Relaxed surfaces of Y3Ni2Ga9 (Immm)

Miller indices refer to the conventional cell with roughly a = 4.1 Å, b = 9.7 Å, c = 12.1 Å. A slab's termination, or an adsorbate's site, needn't be the most stable one. Unless it was free, the lattice is the bulk crystal's, which may come from another functional.

A (011) slab (36 Ga, 8 Ni and 12 Y atoms), relaxed in r2SCAN:
56
Lattice="8.0315 0 0 -2.1215 7.9784 0 0 0 30.4811" pbc="T T F"
Ga 3.747 3.083 7.908
Ga 1.437 2.523 8.525
Ga 0.754 6.605 8.559
Ga 0.806 0.127 8.884
Y 5.083 5.55 8.939
Y 6.188 1.719 8.982
Ga -0.255 4.281 9.033
Ni 3.165 0.904 9.377
Ni 2.146 4.777 9.39
Ga 2.801 7.158 10.053
Ga 3.839 3.162 10.466
Ga 5.285 7.756 11.08
Ga 6.329 3.863 11.186
Y 1.035 2.396 11.492
Y -0.043 6.408 11.49
Ga 3.845 0.93 11.677
Ga 2.769 5.108 11.689
Ga 6.273 1.64 12.475
Ga 5.242 5.686 12.721
Ni 7.975 0.056 13.464
Ni 6.907 3.898 13.549
Ga 2.299 0.551 13.687
Ga 1.178 4.64 13.655
Y 3.93 3.186 13.811
Y 2.922 7.178 13.897
Ga 0.635 2.302 14.514
Ga -0.697 6.22 14.519
Ga 6.228 1.727 15.048
Ga 4.913 5.506 15.433
Ga 3.807 1.014 15.962
Ga 2.475 4.932 15.967
Y 0.188 0.056 16.584
Y -0.82 4.048 16.67
Ga 1.932 2.594 16.826
Ga 0.811 6.683 16.794
Ni 4.235 3.336 16.932
Ni 3.167 7.178 17.017
Ga 5.899 1.548 17.761
Ga 4.869 5.594 18.006
Ga 0.341 2.126 18.792
Ga -0.735 6.304 18.804
Y 3.153 0.826 18.991
Y 2.074 4.838 18.989
Ga 4.813 3.371 19.295
Ga 3.735 7.456 19.401
Ga -0.729 4.072 20.016
Ga 0.309 0.076 20.428
Ni 0.963 2.457 21.091
Ni -0.055 6.33 21.104
Ga 3.365 2.953 21.448
Y 6.058 1.684 21.543
Y 4.953 5.515 21.499
Ga 2.304 7.107 21.597
Ga 2.356 0.629 21.922
Ga 1.673 4.711 21.956
Ga -0.637 4.151 22.574

A (130) slab (72 Ga, 16 Ni and 24 Y atoms), relaxed in r2SCAN:
112
Lattice="9.9289 0 0 4.7416 19.1684 0 0 0 25.5226" pbc="T T F"
Ga 12.664 13.148 8.443
Ga 5.498 16.363 8.515
Ga 3.133 0.139 8.586
Ga 10.539 5.487 8.614
Ga 7.957 6.478 8.649
Ga 2.153 7.577 8.621
Ga 10.286 9.669 8.601
Ga 9.53 17.122 8.646
Ni 7.412 1.921 8.668
Ga 4.385 9.257 8.67
Ni 4.692 11.617 8.658
Ga 6.905 12.486 8.705
Ga 7.931 15.105 8.654
Ga 9.398 3.099 8.787
Ga 11.557 18.857 8.794
Y 9.916 0.059 8.949
Y 2.411 3.047 9.006
Y 4.975 6.417 8.977
Y 7.325 9.531 8.968
Y 9.827 12.657 8.981
Y 12.405 16.013 8.998
Ga 5.124 1.77 9.247
Ga 4.909 13.995 9.213
Ga 6.932 4.156 9.262
Ga 12.392 10.844 9.276
Ni 9.803 7.599 9.64
Ni 7.315 17.288 9.811
Ni 4.676 4.011 10.538
Ga 2.508 5.656 10.466
Ga 9.867 15.269 10.544
Ni 11.897 13.692 10.835
Ga 2.241 0.27 11.04
Ga 5.118 16.993 11.027
Ga 10.425 2.112 11.09
Ga 5.442 8.51 11.055
Ga 7.874 11.648 11.056
Ga 12.784 18.156 11.088
Ga 7.812 7.404 11.151
Ga 9.505 9.602 11.153
Y 4.737 11.578 11.326
Y 7.356 1.97 11.405
Y 9.681 5.032 11.498
Y 2.384 8.487 11.499
Y 7.083 14.657 11.501
Y 9.738 18.113 11.493
Ga 4.281 1.88 11.713
Ga 6.642 4.987 11.701
Ga 11.601 11.436 11.696
Ga 4.066 14.547 11.673
Ga 2.501 3.639 12.03
Ga 4.457 6.203 12.015
Ga 9.785 13.188 12.068
Ga 11.852 15.871 12.08
Ni 7.239 9.634 12.333
Ni 0.003 0.015 12.369
Ga 7.062 17.435 12.615
Ga 9.815 7.644 12.908
Ni 2.203 5.896 13.154
Ni 9.638 15.445 13.19
Ga 5.025 9.208 13.443
Ga 9.635 2.271 13.492
Ga 7.092 11.89 13.454
Ga 12.42 18.876 13.508
Ga 5.494 0.923 13.822
Ga 7.855 4.03 13.81
Ga 2.882 10.532 13.85
Ga 5.276 13.643 13.827
Y 2.454 0.879 14.025
Y 7.139 6.966 14.03
Y 9.794 10.421 14.021
Y 4.564 16.592 14.023
Y 4.779 3.94 14.118
Y 12.14 13.501 14.197
Ga 1.71 3.798 14.433
Ga 4.093 6.923 14.434
Ga 7.372 15.477 14.369
Ga 9.065 17.674 14.372
Ga 9.895 5.64 14.483
Ga 11.759 8.086 14.496
Ga 9.003 13.43 14.467
Ga 11.435 16.569 14.468
Ni 4.98 11.387 14.687
Ni 7.459 1.9 14.984
Ga 7.01 9.81 14.979
Ga 9.627 0.255 15.056
Ni 9.562 7.791 15.711
Ni 7.074 17.479 15.882
Ga 4.485 14.235 16.247
Ga 5.204 1.755 16.26
Ga 7.012 4.14 16.276
Ga 11.968 11.084 16.31
Y 9.724 2.864 16.517
Y 4.472 9.066 16.525
Y 7.05 12.421 16.541
Y 11.902 18.662 16.546
Y 2.219 5.851 16.574
Y 9.552 15.548 16.555
Ga 2.737 2.812 16.736
Ga 5.32 6.221 16.729
Ga 9.972 12.593 16.817
Ga 1.596 0.423 16.908
Ni 4.723 3.989 16.855
Ga 9.002 5.772 16.936
Ga 7.347 7.957 16.876
Ga 8.946 9.974 16.868
Ni 12.185 13.462 16.864
Ga 6.591 15.41 16.922
Ga 12.492 15.821 16.852
Ga 4.795 17.502 16.902
Ga 8.92 18.601 16.874
Ga 11.379 8.716 17.008
Ga 4.213 11.931 17.08

A (010) slab (27 Ga, 6 Ni and 9 Y atoms), relaxed in r2SCAN with the first 14 atoms held:
42
Lattice="4.1278 0 0 0 12.0691 0 0 0 28.6665" pbc="T T F"
Ga 2.064 1.955 12.532
Ga 2.064 10.115 12.532
Ga 2.064 4.542 13.402
Ni 0 6.035 13.424
Ga 2.064 7.527 13.402
Ni 2.064 0 13.964
Ga 0 1.493 13.986
Ga 0 10.577 13.986
Ga 0 4.08 14.856
Ga 0 7.989 14.856
Ga 0 0 16.135
Y 2.064 2.179 16.135
Y 2.064 6.035 16.135
Y 2.064 9.89 16.135
Ga 0 3.787 7.892
Ga 0 8.282 7.892
Ga 0 1.32 8.279
Ga 0 10.749 8.279
Ni 2.064 0 8.773
Ni 0 6.035 8.921
Ga 2.064 4.701 9.161
Ga 2.064 7.368 9.161
Ga 2.064 2.094 9.824
Ga 2.064 9.975 9.824
Y 0 0 11.168
Y 0 3.855 11.31
Y 0 8.214 11.31
Ga 2.064 6.035 11.367
Ga 0 4.099 17.405
Ga 0 7.97 17.405
Ni 2.064 0 18.331
Ga 0 1.555 18.283
Ga 0 10.514 18.283
Ga 2.064 4.512 18.821
Ga 2.064 7.557 18.821
Ni 0 6.035 18.972
Ga 2.064 1.93 19.908
Ga 2.064 10.139 19.908
Y 0 0 20.753
Y 0 3.863 20.836
Y 0 8.206 20.836
Ga 2.064 6.035 20.941

A (123) slab (45 Ga, 10 Ni and 15 Y atoms), relaxed in r2SCAN:
70
Lattice="8.0315 0 0 -3.8126 12.2041 0 0 0 26.5944" pbc="T T F"
Ga 0.425 8.173 7.627
Ga -3.753 12.063 7.797
Ga 0.459 10.677 7.899
Ga 2.629 4.18 8.07
Y -0.486 5.363 8.18
Ga 5.174 3.593 8.338
Y 3.179 9.363 8.348
Ni 5.87 0.266 8.363
Y 2.937 1.195 8.42
Ga -0.688 2.233 8.483
Ga -2.069 7.905 8.563
Ni 4.523 5.947 8.779
Ga 2.134 6.543 8.841
Ga -1.977 10.518 8.816
Ga 1.213 3.068 10.118
Ga 1.463 11.221 10.228
Ga 5.263 1.658 10.281
Ni 6.91 3.585 10.665
Ga -1.834 6.353 10.731
Ga 3.732 7.353 10.672
Y 0.326 8.46 10.713
Y 0.047 0.262 10.815
Ni -2.648 9.275 10.898
Y 3.936 4.301 11.008
Ga 0.607 5.415 10.975
Ga -1.009 11.131 11.227
Ga 2.791 1.49 11.475
Ga 3.05 9.676 11.462
Ga 6.342 2.182 12.56
Ga 2.282 6.221 12.694
Ga 6.331 4.752 12.852
Ni -0.079 6.675 13.141
Ga -3.23 10.473 13.118
Y 1.356 11.598 13.221
Y 1.085 3.415 13.297
Ga -0.821 9.517 13.297
Y 5.032 7.435 13.374
Ni 2.249 0.154 13.453
Ga 1.587 8.561 13.477
Ga 3.87 2.077 13.743
Ga -0.112 0.608 13.9
Ga 3.859 4.647 14.034
Ga -0.621 5.339 15.119
Ga 3.339 9.357 15.133
Ga -0.634 7.902 15.368
Ga 1.563 1.414 15.62
Y 6.265 2.528 15.586
Ni 1.005 9.759 15.696
Y 2.123 6.567 15.779
Ga 4.003 0.476 15.864
Ni 3.292 3.244 15.929
Y -1.968 10.573 15.881
Ga 2.657 11.68 15.923
Ga 4.938 5.171 16.313
Ga 4.926 7.813 16.367
Ga 0.956 3.761 16.476
Ga 0.036 0.286 17.753
Ni 5.679 0.882 17.816
Ga 0.335 8.515 17.778
Ga 0.426 11.128 18.032
Ga 2.858 4.597 18.111
Y -0.767 5.634 18.174
Ni 4.331 6.563 18.231
Y 3.21 9.67 18.247
Ga 5.027 3.236 18.256
Y 2.656 1.466 18.414
Ga -0.459 2.649 18.524
Ga -2.102 8.357 18.696
Ga 2.111 6.97 18.797
Ga -2.067 10.86 18.967

A (031) slab (72 Ga, 16 Ni and 24 Y atoms), relaxed in r2SCAN:
112
Lattice="4.1278 0 0 0 37.5004 0 0 0 27.8687" pbc="T T F"
Y 0 37.226 7.847
Ga 0 11.14 7.854
Ga 2.064 29.902 7.947
Ga 2.064 35.109 8.207
Ga 0 13.703 8.263
Ni 2.064 12.297 8.364
Ni 0 30.993 8.405
Ga 2.064 32.526 8.467
Ga 2.064 9.884 8.645
Ga 0 16.142 8.717
Y 0 3.589 8.774
Ga 0 28.607 8.81
Y 2.064 22.265 8.981
Ga 2.064 1.462 9.118
Ga 2.064 5.694 9.217
Ga 0 20.15 9.286
Ga 0 24.405 9.385
Y 0 7.9 9.587
Y 2.064 26.615 9.746
Ga 0 35.211 9.874
Ga 2.064 14.052 9.954
Ga 0 32.614 10.105
Ga 2.064 16.73 10.198
Ni 0 17.973 10.284
Ni 2.064 36.742 10.281
Ga 0 0.786 10.603
Ga 2.064 19.383 10.648
Y 0 11.7 10.781
Ga 2.064 3.73 10.885
Y 2.064 30.371 10.898
Ni 0 5.248 11.116
Ga 0 22.488 11.09
Ga 2.064 9.487 11.276
Ni 2.064 24.011 11.318
Ga 0 28.155 11.462
Ga 2.064 6.746 11.569
Ga 0 25.461 11.746
Y 2.064 34.098 11.778
Y 0 15.363 11.978
Ga 0 3 12.146
Ga 0 36.248 12.235
Ga 2.064 21.733 12.301
Ga 2.064 13.201 12.435
Ga 0 31.959 12.586
Ga 2.064 17.473 12.704
Ga 0 9.367 12.808
Y 2.064 0.843 12.857
Y 0 19.604 12.962
Ga 0 6.753 13.087
Ga 2.064 28.221 13.091
Ga 2.064 25.524 13.259
Ni 2.064 10.902 13.363
Ni 0 29.674 13.38
Ga 0 12.489 13.701
Y 2.064 4.559 13.835
Ga 2.064 31.086 13.859
Y 0 23.303 14.033
Ga 0 34.276 14.01
Ga 2.064 15.372 14.168
Ni 0 16.959 14.506
Ni 2.064 35.688 14.489
Ga 0 2.337 14.61
Ga 2.064 21.109 14.782
Ga 0 37.141 14.777
Y 2.064 8.257 14.907
Y 0 27.018 15.012
Ga 2.064 18.494 15.06
Ga 0 10.389 15.165
Ga 2.064 33.402 15.283
Ga 0 14.66 15.434
Ga 0 6.129 15.568
Ga 2.064 29.114 15.633
Ga 2.064 24.861 15.722
Y 2.064 12.498 15.891
Ga 2.064 2.4 16.123
Y 0 31.264 16.091
Ga 0 21.115 16.299
Ga 2.064 37.207 16.407
Ni 0 3.85 16.55
Ga 0 18.374 16.593
Ga 2.064 5.373 16.779
Ni 2.064 22.613 16.753
Ga 0 24.131 16.984
Y 0 34.991 16.971
Y 2.064 16.161 17.088
Ga 0 8.479 17.221
Ga 2.064 27.075 17.266
Ni 2.064 9.889 17.585
Ni 0 28.62 17.588
Ga 0 11.131 17.671
Ga 2.064 32.748 17.764
Ga 0 13.809 17.915
Ga 2.064 30.151 17.995
Y 0 1.246 18.123
Y 2.064 19.961 18.282
Ga 2.064 3.456 18.484
Ga 2.064 7.711 18.583
Ga 0 22.167 18.651
Ga 0 26.399 18.751
Y 0 5.596 18.887
Y 2.064 24.272 19.095
Ga 2.064 36.755 19.059
Ga 2.064 11.72 19.152
Ga 0 17.977 19.224
Ga 0 32.835 19.402
Ni 0 15.564 19.505
Ni 2.064 34.368 19.464
Ga 2.064 14.159 19.606
Ga 0 30.253 19.661
Ga 0 35.46 19.922
Ga 2.064 16.722 20.015
Y 2.064 28.136 20.022

A (012) slab (36 Ga, 8 Ni and 12 Y atoms), relaxed in r2SCAN:
56
Lattice="4.1278 0 0 0 22.9553 0 0 0 25.2823" pbc="T T F"
Ga 2.064 4.208 8.165
Y 2.064 11.482 8.33
Ni 0 18.92 8.459
Ga 0 21.551 8.515
Y 0 6.157 8.746
Ga 0 9.379 8.666
Ga 0 13.629 8.748
Ga 2.064 15.062 8.661
Ga 2.064 17.586 8.672
Ga 0 2.941 8.774
Ga 2.064 20.223 8.899
Y 2.064 0.755 9.249
Ga 2.064 8.364 9.622
Ni 0 16.155 9.654
Ga 0 11.542 10.507
Ni 2.064 3.659 10.587
Y 0 18.919 10.948
Ga 2.064 6.147 11.049
Ga 2.064 16.742 11.174
Ga 0 22.488 11.184
Ga 0 2.136 11.262
Y 2.064 13.598 11.334
Ga 2.064 10.458 11.513
Ga 0 4.759 11.561
Ga 2.064 21.102 11.582
Y 0 8.279 11.888
Ga 0 15.706 12.122
Ni 2.064 0.61 12.311
Ni 0 11.102 12.971
Ga 2.064 18.961 13.16
Y 2.064 3.433 13.395
Ga 2.064 6.952 13.722
Ga 0 13.565 13.7
Ga 0 1.253 13.77
Y 0 21.068 13.948
Ga 2.064 9.576 14.02
Ga 2.064 12.179 14.098
Ga 0 17.924 14.108
Ga 0 5.564 14.234
Y 2.064 15.748 14.334
Ni 0 8.052 14.695
Ga 2.064 0.169 14.775
Ni 2.064 18.512 15.629
Ga 0 3.348 15.66
Y 0 10.957 16.034
Ga 0 14.444 16.383
Y 2.064 5.554 16.536
Ga 2.064 8.77 16.508
Ga 2.064 21.038 16.534
Ga 2.064 2.332 16.617
Ga 0 17.081 16.61
Ga 0 19.605 16.621
Ga 2.064 13.116 16.767
Ni 2.064 15.747 16.823
Y 0 0.23 16.952
Ga 0 7.503 17.117
